Relaxed structures from a DFT study of interstitial H near the interface of orthorhombic Hf0.5Zr0.5O2(100) on amorphous SiO2

They can include metastable forms and reference structures, such as a clean host or a free molecule. Learned potentials proposed many of the starting structures, and made any amorphous part.

A periodic cell (HHf25O174Si37Zr25, net moment 1 μB), relaxed in r2SCAN:
262
Lattice="11.3069 0 0 0.0483 11.343 0 0 0 25.8547" pbc="T T T"
O 9.664 7.993 0.009
O 11.172 10.267 0.031
O 6.696 1.081 0.144
O 2.852 6.003 0.166
O 4.907 7.643 0.223
O 9.282 1.875 0.286
O 0.32 6.775 0.32
O 7.224 8.806 0.276
O 4.852 4.109 0.402
O 2.429 10.918 0.371
Zr 9.097 4.117 0.948
Hf 1.073 4.966 0.943
Zr 2.407 1.84 0.951
Hf 3.539 9.3 1.065
Zr 11.284 8.603 1.19
Zr 6.824 10.701 1.246
Zr 4.627 5.835 1.296
Hf 10.449 0.606 1.436
Hf 5.895 2.778 1.36
Hf 8.219 7.387 1.412
O 8.781 10.727 1.748
O 4.239 1.586 1.771
O 10.903 3.674 1.821
O 6.58 6.183 1.853
O 1.85 8.437 1.882
O 7.677 3.316 2.431
O 2.016 3.41 2.438
O 5.323 10.079 2.393
O 0.927 1.083 2.458
O 8.886 5.603 2.584
O 9.91 7.918 2.563
O 6.477 1.018 2.734
O 3.202 5.582 2.673
O 4.15 7.916 2.659
O 11.026 10.232 2.685
O 0.693 6.111 2.934
O 5.277 4.018 3.007
O 7.483 8.645 2.985
O 3.005 10.711 3.02
O 9.774 1.611 3.109
Zr 4.592 0.503 3.614
Zr 0.252 2.849 3.618
Zr 2.415 7.324 3.625
Zr 7.048 5.111 3.655
Zr 9.259 9.69 3.727
Hf 7.937 1.81 4.02
Hf 3.419 4.073 4.025
Hf 10.3 6.295 4.017
Hf 5.643 8.586 3.96
Hf 1.249 10.879 3.981
O 3.482 1.978 4.45
O 10.32 4.233 4.513
O 5.807 6.525 4.466
O 1.231 8.79 4.496
O 8.078 11.095 4.523
O 0.498 1.278 5.032
O 5.056 10.334 5.028
O 7.285 3.553 5.065
O 2.743 5.81 5.132
O 9.563 8.087 5.062
O 1.669 3.551 5.235
O 8.461 5.826 5.221
O 6.17 1.293 5.332
O 3.932 8.08 5.262
O 10.705 10.381 5.273
O 4.674 4.246 5.719
O 0.177 6.516 5.719
O 6.949 8.806 5.679
O 2.465 11.075 5.715
O 9.156 2.011 5.759
Zr 2.3 1.797 6.291
Zr 9.099 4.08 6.304
Zr 4.566 6.345 6.288
Zr 0.067 8.629 6.277
Zr 6.844 10.887 6.292
Hf 10.358 0.631 6.614
Hf 8.115 7.424 6.594
Hf 3.644 9.677 6.615
Hf 5.852 2.876 6.668
Hf 1.359 5.131 6.666
O 6.424 6.224 7.107
O 1.922 8.553 7.128
O 4.131 1.731 7.184
O 10.943 3.97 7.165
O 8.673 10.829 7.171
O 0.818 1.127 7.605
O 9.884 7.954 7.648
O 7.617 3.432 7.729
O 3.141 5.654 7.706
O 5.396 10.234 7.665
O 8.774 5.689 7.847
O 11.03 10.217 7.832
O 1.987 3.391 7.945
O 4.274 7.98 7.867
O 6.523 1.158 7.985
O 0.745 6.264 8.348
O 7.505 8.561 8.331
O 9.757 1.75 8.429
O 5.23 3.949 8.429
O 3.055 10.815 8.378
Zr 6.934 5.224 8.922
Zr 2.499 7.437 8.889
Zr 9.209 9.743 8.894
Zr 4.739 0.644 8.973
Zr 0.168 2.889 8.962
Hf 10.202 6.43 9.187
Hf 1.209 10.832 9.152
Hf 5.693 8.711 9.296
Hf 7.923 1.934 9.361
Hf 3.414 4.047 9.358
O 5.684 6.613 9.686
O 1.197 8.773 9.652
O 10.296 4.363 9.824
O 3.517 1.973 9.993
O 8.27 11.282 9.973
O 0.619 1.218 10.122
O 9.598 8.165 10.242
O 2.716 5.833 10.271
O 5.144 10.468 10.269
O 7.29 3.712 10.425
O 8.401 5.989 10.409
O 10.703 10.391 10.372
O 6.177 1.465 10.643
O 1.59 3.553 10.639
O 3.883 8.213 10.55
O 7.015 8.958 10.947
O 11.302 6.557 11.026
O 4.65 4.304 11.062
O 2.249 10.842 11.131
O 9.157 2.216 11.154
Zr 2.171 1.561 11.528
Zr 9.034 4.293 11.507
Zr 4.446 6.414 11.462
Zr 0.134 8.679 11.458
Hf 9.996 0.425 11.68
Zr 6.74 10.971 11.695
Hf 8.235 7.574 11.845
Hf 1.224 5.278 11.866
Hf 5.898 3.056 12.126
O 6.382 6.397 12.164
O 1.832 8.236 12.296
Hf 3.355 9.521 12.317
O 10.858 4.004 12.527
O 0.263 1.493 12.629
O 8.468 11.12 12.604
O 3 5.819 12.853
O 9.886 8.204 12.894
O 3.471 0.995 12.975
O 8.775 5.827 13.007
O 10.981 10.348 12.958
O 5.169 10.396 13.108
O 6.085 1.279 13.157
O 7.443 3.827 13.245
O 4.611 7.765 13.194
O 1.887 3.288 13.28
Si 0.273 2.885 13.428
O 7.288 8.314 13.538
O 4.526 3.43 13.594
Si 6.104 7.264 13.579
Si 4.792 0.512 13.799
O 0.787 5.867 13.791
Si 10.334 9.3 14.03
Si 7.806 5.173 14.159
O 2.699 9.876 14.179
Si 2.266 6.133 14.341
Si 3.153 3.517 14.4
O 6.484 6.048 14.628
O 0.301 8.729 14.83
O 11.032 2.7 14.886
O 9.201 9.623 15.139
O 2.875 4.893 15.195
O 2.533 7.454 15.207
Si 1.872 8.94 15.187
O 4.749 0.672 15.426
O 2.842 2.349 15.485
O 8.688 4.988 15.496
O 0.354 0.293 15.979
Si 11.054 1.766 16.206
Si 4.083 1.83 16.38
O 5.034 3.155 16.543
O 9.509 7.362 16.45
O 9.499 1.571 16.602
Si 9.208 8.954 16.632
Si 9.403 5.775 16.732
O 1.788 9.556 16.704
O 10.797 5.013 17.059
Si 0.548 10.495 17.151
O 0.533 2.627 17.327
O 7.479 3.076 17.313
O 7.781 9.157 17.428
O 10.45 9.685 17.4
Si 6.021 3.583 17.751
O 3.657 1.395 17.887
Si 8.678 2.167 17.856
Si 11.068 3.808 18.125
O 6.079 5.16 18.146
O 8.622 5.576 18.117
O 0.862 11.328 18.507
O 8.05 0.938 18.68
O 9.714 3.094 18.704
Si 7.064 8.92 18.894
Si 7.319 5.813 19.005
O 5.549 2.748 19.053
O 5.449 9.067 19.182
O 0.645 4.326 19.346
O 7.294 7.385 19.296
Si 4.241 1.848 19.352
O 1.26 6.902 19.693
O 7.782 9.954 19.91
Si 8.429 0.062 19.979
Si 0.302 10.951 19.976
O 4.705 0.535 20.146
O 0.533 9.373 20.086
O 10.054 11.258 20.082
O 3.278 2.659 20.392
O 7.453 5.066 20.423
Si 1.139 5.437 20.377
O 3.069 8.733 20.411
Si 1.535 8.236 20.578
Si 4.677 8.794 20.607
O 2.604 5.097 20.933
O 0.973 0.444 21.137
O 5.055 4.378 21.191
O 7.959 0.877 21.268
O 5.178 7.44 21.348
Si 3.55 3.908 21.428
Si 4.676 0.158 21.726
Si 6.558 4.619 21.689
O 0.156 5.527 21.665
O 5.057 9.931 21.704
O 1.068 7.938 22.106
O 7.188 3.254 22.249
O 3.245 0.412 22.371
Si 7.216 1.662 22.429
Si 1.675 0.654 22.561
O 5.729 1.049 22.567
O 6.478 5.762 22.837
Si 0.438 6.621 22.836
Si 5.444 7.013 22.893
O 3.37 3.667 23.028
O 1.382 2.137 23.146
O 4.065 6.676 23.651
O 10.385 6.781 23.686
O 1.207 10.924 23.671
O 8.084 1.425 23.778
O 6.158 8.206 23.751
O 1.594 6.196 23.866
Si 2.497 2.849 24.128
Si 2.804 6.94 24.67
H 8.596 10.465 24.909
O 3.292 1.726 24.958
O 2.63 8.471 25.162
Si 7.908 1.908 25.283
Si 10.172 6.445 25.274
Si 5.855 8.662 25.254
Si 1.122 11.1 25.26
O 1.858 3.583 25.482
O 10.669 4.793 25.518
O 7.422 3.413 25.643
O 5.193 10.096 25.62
O 0.573 1.225 25.784
O 8.626 5.898 25.818

A periodic cell (HHf25O174Si37Zr25, charge +1), relaxed in r2SCAN:
262
Lattice="11.3069 0 0 0.0483 11.343 0 0 0 25.8547" pbc="T T T"
O 9.686 7.997 0.001
O 11.193 10.249 0.04
O 2.826 6.002 0.066
O 6.744 1.079 0.164
O 4.703 7.781 0.232
O 9.315 1.894 0.291
O 0.357 6.786 0.258
O 7.162 8.808 0.272
O 2.451 10.853 0.342
O 4.862 4.157 0.418
Hf 1.077 4.975 0.945
Zr 2.434 1.855 0.977
Zr 9.109 4.132 0.951
Zr 4.606 5.917 1.244
Zr 11.325 8.581 1.202
Zr 6.868 10.722 1.281
Hf 10.479 0.613 1.439
Hf 5.909 2.81 1.358
Hf 8.223 7.411 1.39
Hf 3.65 9.527 1.364
O 8.818 10.734 1.715
O 4.27 1.587 1.792
O 10.919 3.701 1.834
O 6.553 6.238 1.824
O 1.956 8.444 1.763
O 7.698 3.339 2.426
O 2.033 3.428 2.446
O 0.966 1.089 2.466
O 5.377 10.13 2.482
O 3.207 5.607 2.614
O 8.875 5.636 2.576
O 9.921 7.936 2.554
O 6.516 1.053 2.742
O 4.19 7.956 2.747
O 11.059 10.24 2.686
O 0.702 6.176 2.892
O 5.303 4.013 3.026
O 7.508 8.68 2.979
O 3.05 10.731 3.025
O 9.806 1.621 3.106
Zr 0.275 2.87 3.631
Zr 2.43 7.334 3.634
Zr 4.685 0.577 3.693
Zr 7.057 5.13 3.651
Zr 9.289 9.704 3.732
Hf 7.98 1.84 4.027
Hf 3.445 4.101 4.012
Hf 10.306 6.32 4.014
Hf 5.701 8.597 4.03
Hf 1.259 10.911 4.007
O 3.503 2.01 4.452
O 10.347 4.26 4.503
O 5.851 6.543 4.485
O 1.269 8.813 4.461
O 8.105 11.117 4.52
O 0.518 1.303 5.039
O 7.312 3.58 5.063
O 2.777 5.832 5.1
O 9.592 8.108 5.058
O 5.081 10.362 5.062
O 1.696 3.575 5.232
O 8.493 5.846 5.222
O 6.181 1.319 5.317
O 3.976 8.095 5.308
O 10.751 10.399 5.272
O 4.691 4.265 5.718
O 0.219 6.541 5.691
O 6.995 8.835 5.7
O 2.495 11.097 5.71
O 9.182 2.03 5.76
Zr 2.324 1.824 6.308
Zr 9.12 4.103 6.315
Zr 4.593 6.357 6.315
Zr 0.097 8.644 6.285
Zr 6.876 10.919 6.317
Hf 10.382 0.649 6.631
Hf 8.149 7.434 6.615
Hf 3.672 9.698 6.639
Hf 5.87 2.906 6.679
Hf 1.377 5.149 6.665
O 6.453 6.244 7.115
O 1.943 8.574 7.126
O 4.16 1.746 7.184
O 10.969 3.989 7.161
O 8.705 10.841 7.172
O 0.847 1.141 7.604
O 9.922 7.964 7.645
O 7.642 3.45 7.729
O 3.155 5.673 7.695
O 5.435 10.245 7.681
O 11.055 10.232 7.835
O 2.013 3.406 7.944
O 8.802 5.704 7.854
O 4.293 7.997 7.89
O 6.554 1.175 7.973
O 0.766 6.278 8.341
O 7.539 8.565 8.342
O 9.785 1.766 8.424
O 5.25 3.969 8.424
O 3.084 10.834 8.384
Zr 6.962 5.238 8.939
Zr 2.522 7.447 8.904
Zr 9.238 9.75 8.908
Zr 4.774 0.656 8.986
Zr 0.198 2.902 8.971
Hf 10.232 6.439 9.202
Hf 1.237 10.838 9.16
Hf 5.721 8.719 9.314
Hf 7.954 1.945 9.369
Hf 3.438 4.053 9.374
O 5.71 6.622 9.692
O 1.219 8.78 9.652
O 10.325 4.372 9.829
O 3.547 1.983 9.998
O 8.298 11.29 9.971
O 0.652 1.23 10.115
O 9.626 8.172 10.248
O 2.74 5.84 10.27
O 5.166 10.479 10.278
O 7.317 3.718 10.423
O 8.429 5.996 10.418
O 10.732 10.399 10.378
O 6.205 1.471 10.636
O 1.62 3.559 10.644
O 3.91 8.222 10.56
O 11.332 6.563 11.031
O 7.043 8.967 10.955
O 4.678 4.314 11.06
O 2.266 10.844 11.132
O 9.183 2.22 11.152
Zr 2.198 1.559 11.536
Zr 9.057 4.297 11.518
Zr 4.468 6.424 11.473
Zr 0.163 8.687 11.471
Hf 10.017 0.426 11.689
Zr 6.763 10.975 11.705
Hf 1.245 5.279 11.878
Hf 8.261 7.58 11.861
Hf 5.916 3.058 12.129
O 6.404 6.407 12.167
O 1.862 8.24 12.298
Hf 3.381 9.532 12.334
O 10.88 4.001 12.534
O 0.292 1.489 12.613
O 8.49 11.123 12.61
O 3.025 5.812 12.857
O 9.916 8.204 12.902
O 3.493 0.968 12.978
O 8.795 5.827 13.016
O 11.004 10.349 12.968
O 5.206 10.39 13.119
O 6.104 1.279 13.153
O 7.46 3.829 13.238
O 4.633 7.769 13.201
O 1.903 3.276 13.294
Si 0.289 2.872 13.43
O 7.314 8.315 13.549
O 4.538 3.417 13.586
Si 6.125 7.269 13.588
Si 4.82 0.505 13.808
O 0.814 5.861 13.799
Si 10.365 9.296 14.043
Si 7.82 5.17 14.163
O 2.728 9.871 14.194
Si 2.295 6.122 14.35
Si 3.173 3.504 14.408
O 6.499 6.046 14.63
O 0.336 8.719 14.832
O 11.018 2.641 14.87
O 2.901 4.88 15.201
O 2.569 7.442 15.21
Si 1.905 8.925 15.198
O 9.235 9.618 15.154
O 4.783 0.666 15.432
O 2.873 2.335 15.492
O 8.694 4.966 15.499
O 0.364 0.239 15.993
Si 11.057 1.712 16.193
Si 4.117 1.824 16.387
O 9.534 7.339 16.425
O 5.069 3.148 16.542
O 9.508 1.526 16.612
Si 9.236 8.926 16.637
Si 9.43 5.755 16.721
O 1.821 9.522 16.721
O 10.824 4.982 17.02
Si 0.574 10.449 17.169
O 0.558 2.579 17.29
O 7.513 3.068 17.323
O 7.81 9.126 17.436
O 10.48 9.635 17.424
Si 6.055 3.586 17.749
O 3.694 1.395 17.898
Si 8.707 2.152 17.864
Si 11.111 3.775 18.077
O 6.121 5.167 18.125
O 8.671 5.576 18.122
O 0.9 11.257 18.538
O 8.069 0.939 18.705
O 9.762 3.079 18.69
Si 7.092 8.899 18.901
Si 7.359 5.801 18.999
O 5.574 2.774 19.064
O 5.473 9.047 19.182
O 0.744 4.291 19.258
O 7.323 7.368 19.322
Si 4.278 1.857 19.358
O 1.318 6.881 19.658
O 7.795 9.944 19.916
Si 8.448 0.049 19.992
Si 0.317 10.909 20.003
O 10.073 11.232 20.089
O 4.748 0.545 20.154
O 0.534 9.331 20.184
Si 1.157 5.404 20.312
O 3.318 2.661 20.408
O 7.479 5.02 20.402
O 3.09 8.729 20.433
Si 1.571 8.19 20.581
Si 4.704 8.789 20.605
O 2.575 5.067 20.987
O 0.987 0.419 21.157
O 5.067 4.419 21.237
O 7.987 0.859 21.289
O 5.19 7.435 21.355
Si 3.571 3.903 21.452
O 0.061 5.5 21.516
Si 4.709 0.155 21.728
Si 6.597 4.614 21.686
O 5.082 9.927 21.702
O 1.151 7.806 22.122
O 7.197 3.242 22.264
O 3.273 0.392 22.378
Si 7.242 1.649 22.444
Si 1.703 0.63 22.568
O 5.756 1.032 22.591
O 6.584 5.794 22.811
Si 0.408 6.478 22.757
Si 5.477 6.976 22.88
O 3.402 3.614 23.046
O 1.396 2.096 23.183
O 4.118 6.453 23.588
O 1.568 5.858 23.704
O 10.409 6.737 23.66
O 1.259 10.874 23.685
O 8.11 1.409 23.795
O 6.027 8.211 23.798
H 2.111 8.706 23.798
Si 2.516 2.821 24.149
Si 2.763 6.666 24.448
O 2.416 8.272 24.607
O 3.317 1.709 24.992
Si 7.939 1.918 25.29
Si 10.186 6.449 25.259
Si 5.754 8.72 25.292
Si 1.136 11.092 25.273
O 1.879 3.562 25.508
O 10.68 4.798 25.529
O 7.434 3.418 25.645
O 5.169 10.179 25.718
O 0.605 1.215 25.795
O 8.638 5.908 25.809

A periodic cell (HHf25O174Si37Zr25, charge -1), relaxed in r2SCAN:
262
Lattice="11.3069 0 0 0.0483 11.343 0 0 0 25.8547" pbc="T T T"
O 5.365 7.23 0.033
O 10.74 10.497 0.085
O 6.735 1.009 0.197
O 2.935 5.941 0.152
O 7.349 8.877 0.213
O 9.286 1.926 0.274
O 0.343 6.783 0.349
O 4.847 4.028 0.425
O 2.34 10.92 0.397
Zr 2.374 1.798 0.885
Zr 9.109 4.106 0.946
Hf 1.118 4.972 0.943
Zr 11.271 8.73 1.041
Hf 3.516 9.437 1.133
Zr 4.715 5.774 1.291
Zr 6.847 10.629 1.32
Hf 10.466 0.703 1.442
Hf 5.891 2.718 1.394
Hf 8.239 7.382 1.374
O 4.218 1.525 1.775
O 10.924 3.635 1.802
O 6.657 6.137 1.935
O 1.824 8.454 1.858
O 8.756 10.84 1.869
O 7.69 3.308 2.448
O 2.034 3.423 2.432
O 0.943 1.111 2.498
O 9.91 7.944 2.51
O 5.297 10.121 2.456
O 8.946 5.587 2.579
O 4.201 7.912 2.555
O 3.228 5.603 2.663
O 11.049 10.251 2.66
O 6.454 1.038 2.793
O 7.46 8.713 2.909
O 5.284 4.011 3.018
O 0.72 6.082 2.952
O 2.991 10.692 3.043
O 9.789 1.662 3.183
Zr 2.423 7.344 3.538
Zr 4.585 0.524 3.644
Zr 0.271 2.875 3.624
Zr 7.085 5.098 3.667
Zr 9.283 9.718 3.684
Hf 5.638 8.59 3.949
Hf 7.952 1.806 4.036
Hf 3.416 4.097 4.007
Hf 10.317 6.324 3.986
Hf 1.232 10.895 3.982
O 3.476 2.001 4.468
O 10.331 4.255 4.528
O 5.815 6.532 4.466
O 1.229 8.784 4.492
O 8.091 11.096 4.56
O 9.566 8.102 5.04
O 5.061 10.338 5.048
O 0.506 1.301 5.059
O 7.296 3.543 5.091
O 2.745 5.835 5.123
O 1.678 3.573 5.244
O 8.467 5.838 5.214
O 3.932 8.098 5.219
O 10.713 10.397 5.262
O 6.162 1.293 5.366
O 4.68 4.259 5.724
O 0.163 6.524 5.732
O 6.953 8.805 5.661
O 2.471 11.091 5.721
O 9.159 2.023 5.8
Zr 2.306 1.817 6.291
Zr 9.119 4.092 6.299
Zr 4.571 6.357 6.256
Zr 0.079 8.632 6.251
Zr 6.856 10.889 6.292
Hf 10.373 0.643 6.614
Hf 1.369 5.154 6.65
Hf 8.127 7.434 6.576
Hf 3.652 9.686 6.601
Hf 5.861 2.89 6.671
O 6.431 6.234 7.105
O 1.932 8.556 7.121
O 4.136 1.748 7.201
O 10.957 3.98 7.176
O 8.684 10.846 7.186
O 0.829 1.14 7.621
O 9.888 7.971 7.641
O 7.628 3.447 7.744
O 3.151 5.667 7.702
O 5.401 10.244 7.673
O 8.787 5.703 7.841
O 4.287 7.99 7.85
O 11.046 10.225 7.825
O 1.997 3.405 7.949
O 6.531 1.17 8.003
O 7.512 8.579 8.323
O 9.771 1.761 8.448
O 5.24 3.965 8.437
O 0.757 6.28 8.351
O 3.064 10.821 8.38
Zr 6.944 5.241 8.909
Zr 2.512 7.449 8.873
Zr 9.222 9.757 8.883
Zr 4.743 0.654 8.971
Zr 0.179 2.904 8.961
Hf 1.217 10.85 9.144
Hf 10.213 6.447 9.175
Hf 3.423 4.065 9.348
Hf 5.702 8.727 9.286
Hf 7.933 1.951 9.359
O 1.214 8.788 9.649
O 5.692 6.631 9.686
O 10.307 4.381 9.826
O 3.527 1.988 9.999
O 8.288 11.298 9.985
O 0.629 1.231 10.133
O 9.612 8.178 10.237
O 2.728 5.848 10.268
O 5.154 10.48 10.276
O 7.298 3.73 10.432
O 8.41 6.007 10.401
O 10.716 10.404 10.365
O 3.893 8.228 10.547
O 1.599 3.57 10.642
O 6.19 1.479 10.655
O 7.028 8.975 10.942
O 11.315 6.574 11.023
O 4.657 4.319 11.066
O 2.266 10.86 11.132
O 9.166 2.237 11.161
Zr 0.15 8.695 11.446
Zr 2.182 1.579 11.526
Zr 9.046 4.311 11.499
Zr 4.462 6.428 11.455
Hf 10.005 0.443 11.669
Zr 6.755 10.987 11.695
Hf 8.249 7.591 11.833
Hf 1.237 5.297 11.86
Hf 5.912 3.073 12.121
O 6.397 6.409 12.162
O 1.844 8.257 12.299
Hf 3.371 9.537 12.303
O 10.87 4.027 12.527
O 0.27 1.513 12.634
O 8.483 11.139 12.609
O 3.01 5.841 12.85
O 9.901 8.222 12.886
O 10.997 10.367 12.946
O 3.482 1.024 12.979
O 8.791 5.846 13
O 5.177 10.415 13.108
O 6.097 1.299 13.167
O 7.458 3.843 13.246
O 4.628 7.778 13.192
O 1.899 3.311 13.281
Si 0.284 2.907 13.426
O 7.303 8.331 13.531
O 4.544 3.457 13.598
Si 6.122 7.279 13.573
Si 4.8 0.531 13.8
O 0.797 5.89 13.789
Si 10.348 9.32 14.016
Si 7.826 5.189 14.152
O 2.716 9.898 14.173
Si 2.277 6.159 14.336
Si 3.167 3.545 14.395
O 6.509 6.068 14.629
O 0.314 8.757 14.826
O 11.048 2.732 14.89
O 9.214 9.639 15.126
O 2.889 4.92 15.192
O 2.541 7.479 15.206
Si 1.885 8.968 15.181
O 4.749 0.685 15.429
O 2.858 2.382 15.486
O 8.719 4.997 15.483
O 0.369 0.321 15.965
Si 11.082 1.798 16.207
Si 4.091 1.849 16.381
O 9.537 7.375 16.433
O 9.532 1.599 16.621
O 5.066 3.155 16.552
Si 9.227 8.965 16.615
Si 9.43 5.788 16.717
O 1.797 9.588 16.699
O 10.827 5.038 17.062
Si 0.552 10.526 17.141
O 0.568 2.659 17.324
O 7.509 3.079 17.347
O 7.799 9.156 17.408
O 10.46 9.705 17.387
Si 6.043 3.571 17.773
O 3.643 1.429 17.887
Si 8.722 2.185 17.886
Si 11.111 3.839 18.134
O 8.634 5.585 18.089
O 6.092 5.149 18.162
O 0.787 0.037 18.488
O 8.109 0.951 18.712
O 9.76 3.122 18.72
Si 7.095 8.919 18.88
Si 7.345 5.809 18.997
O 5.565 2.72 19.062
O 5.485 9.089 19.161
O 0.694 4.361 19.348
O 7.316 7.381 19.279
Si 4.226 1.86 19.36
O 1.287 6.933 19.687
O 7.83 9.941 19.892
Si 8.458 0.054 20.008
Si 0.333 10.992 19.978
O 4.619 0.525 20.148
O 0.607 9.418 20.055
O 10.08 11.253 20.144
O 3.303 2.702 20.407
O 7.513 5.042 20.4
Si 1.214 5.467 20.377
O 3.121 8.731 20.405
Si 1.578 8.267 20.57
Si 4.728 8.81 20.597
O 2.704 5.153 20.884
O 1.021 0.511 21.101
O 5.126 4.38 21.219
O 7.934 0.839 21.293
O 5.264 7.457 21.307
Si 3.605 3.95 21.438
Si 4.635 0.162 21.735
Si 6.636 4.623 21.692
O 0.279 5.535 21.698
O 5.096 9.955 21.686
O 1.089 7.984 22.091
O 7.252 3.25 22.254
O 3.212 0.336 22.425
Si 7.2 1.655 22.442
O 5.681 1.108 22.532
Si 1.642 0.668 22.58
O 6.607 5.806 22.797
Si 0.523 6.658 22.856
Si 5.543 7.038 22.858
O 3.389 3.713 23.028
O 1.416 2.176 23.119
O 4.158 6.601 23.552
O 1.041 10.982 23.632
O 10.454 6.75 23.684
O 6.195 8.293 23.674
O 8.03 1.378 23.804
O 1.69 6.314 23.894
Si 2.526 2.858 24.117
Si 2.998 6.898 24.675
O 3.337 1.736 24.932
O 3.096 8.394 25.245
Si 5.952 8.563 25.245
H 1.072 9.281 25.226
Si 7.891 1.887 25.306
Si 10.227 6.427 25.277
Si 0.948 10.87 25.256
O 1.859 3.572 25.462
O 10.706 4.784 25.526
O 7.385 3.383 25.666
O 5.205 9.926 25.746
O 0.599 1.155 25.782
O 8.66 5.881 25.809
O 9.688 7.973 25.806
